Relaxed structures: In0.4375Ga0.5625As0.625P0.375/Al0.9375Ga0.0625As on In0.375Al0.625As(001)

Each layer is strained to the substrate's lattice, and an alloy is one quasirandom cell.

Bulk In0.4375Ga0.5625As0.625P0.375, strained in its (001) plane (10 As, 9 Ga, 7 In and 6 P atoms), relaxed in r2SCAN+rVV10:
32
Lattice="8.235 0 0 0 8.235 0 0 0 11.3919" pbc="T T T"
In 4.181 0.052 0.74
In 8.171 0.059 0.712
Ga 4.137 4.053 0.781
In 8.222 4.059 0.757
P 2.157 4.015 2.135
P 6.081 4.004 2.158
As 2.044 0.093 2.252
P 6.191 0.115 2.281
Ga 2.047 2.144 3.612
Ga 6.192 2.103 3.575
In 2.053 6.088 3.624
In 6.179 6.14 3.576
P 8.21 2.189 4.885
As 4.147 2.079 4.987
P 8.216 6.054 5.073
As 4.133 6.171 5.179
In 8.212 0.052 6.336
Ga 4.138 0.056 6.423
Ga 8.164 4.071 6.37
Ga 4.183 4.073 6.453
As 2.042 4.02 7.695
As 2.144 0.102 7.809
P 6.186 4.097 7.78
As 6.087 0.003 7.893
Ga 2.09 2.103 9.195
Ga 6.152 2.139 9.162
In 2.088 6.14 9.224
Ga 6.144 6.08 9.183
As 8.229 2.077 10.473
As 4.131 2.175 10.591
As 8.123 6.161 10.619
As 4.225 6.053 10.739

Bulk Al0.9375Ga0.0625As, strained in its (001) plane (Al0.9375Ga0.0625As), relaxed in r2SCAN+rVV10:
{"group": "P-4m2", "cell": {"a": 8.235, "c": 11.011}, "sites": [["Al", "1a", 0, 0, 0], ["Al", "1b", 0.5, 0.5, 0], ["Al", "1c", 0.5, 0.5, 0.5], ["Al", "2g", 0, 0.5, 0.5002], ["Al", "2g", 0, 0.5, 0], ["Al", "8l", 0.2498, 0.2501, 0.75], ["As", "4j", 0, 0.25, 0.8751], ["As", "4j", 0, 0.2502, 0.3747], ["As", "4k", 0.2499, 0.5, 0.1251], ["As", "4k", 0.25, 0.5, 0.625], ["Ga", "1d", 0, 0, 0.5]]}

A superlattice of the two layers (23 Al, 37 As, 13 Ga, 12 In and 11 P atoms), relaxed in r2SCAN:
96
Lattice="8.235 0 0 0 8.235 0 0 0 33.6122" pbc="T T T"
In 8.201 0.04 0.73
In 0.002 4.075 0.75
In 4.147 0.035 0.765
Ga 4.118 4.063 0.759
P 2.158 4.016 2.144
P 6.077 4.024 2.129
As 2.04 0.097 2.299
P 6.191 0.103 2.262
Ga 6.188 2.107 3.549
Ga 2.044 2.157 3.63
In 2.053 6.082 3.64
In 6.174 6.142 3.577
P 8.198 2.191 4.883
As 4.153 2.084 4.985
P 8.21 6.055 5.076
As 4.135 6.169 5.186
In 8.207 0.053 6.341
Ga 4.14 0.06 6.422
Ga 8.158 4.072 6.368
Ga 4.185 4.071 6.459
As 2.04 4.02 7.695
As 2.146 0.103 7.811
P 6.184 4.097 7.782
As 6.084 0.003 7.899
Ga 2.092 2.106 9.198
Ga 6.152 2.142 9.163
In 2.09 6.138 9.23
Ga 6.141 6.073 9.187
As 8.227 2.079 10.469
As 4.135 2.184 10.598
As 8.119 6.156 10.618
As 4.228 6.039 10.75
In 4.19 0.051 12.115
In 8.162 0.06 12.092
In 8.22 4.055 12.149
Ga 4.143 4.046 12.206
P 2.141 4.012 13.545
As 2.047 0.095 13.6
P 6.103 3.996 13.586
P 6.19 0.119 13.667
Ga 2.031 2.114 14.993
Ga 6.208 2.08 15.004
In 2.041 6.116 14.993
In 6.198 6.156 14.973
P 0.004 2.09 16.337
As 4.116 2.071 16.373
As 4.124 6.17 16.539
P 8.232 6.159 16.497
Al 0.005 0.034 17.669
Al 8.232 4.092 17.707
Al 4.115 0.041 17.781
Al 4.123 4.082 17.804
As 2.031 0.025 19.103
As 6.206 0.026 19.096
As 2.035 4.098 19.118
As 6.202 4.096 19.126
Al 2.044 2.059 20.502
Al 6.194 2.055 20.504
Al 2.045 6.181 20.462
Al 6.192 6.183 20.461
As 4.119 6.18 21.827
As 0.001 2.058 21.887
As 4.119 2.057 21.855
As 0.001 6.18 21.855
Al 0.002 4.126 23.235
Al 4.118 4.125 23.219
Al 0.003 8.229 23.237
Al 4.117 8.23 23.22
As 6.174 0.001 24.594
As 2.062 4.12 24.603
As 6.176 4.117 24.599
As 2.063 8.234 24.599
Al 2.058 2.055 25.975
Al 6.178 2.056 25.979
Al 2.058 6.18 25.969
Ga 6.177 6.179 25.971
As 4.117 2.055 27.346
As 4.114 6.18 27.338
As 0.002 2.048 27.361
As 0.003 6.185 27.353
Al 0.001 4.124 28.712
Al 4.116 4.124 28.7
Al 4.12 8.227 28.715
Al 8.233 8.227 28.754
As 2.065 4.132 30.076
As 6.169 4.131 30.066
As 2.082 8.218 30.114
As 6.152 8.219 30.118
Al 2.082 2.074 31.441
Al 6.152 2.081 31.435
Al 6.151 6.149 31.494
Al 2.083 6.158 31.5
As 8.232 2.064 32.719
As 4.119 2.147 32.829
As 8.232 6.169 32.807
As 4.119 6.075 32.92
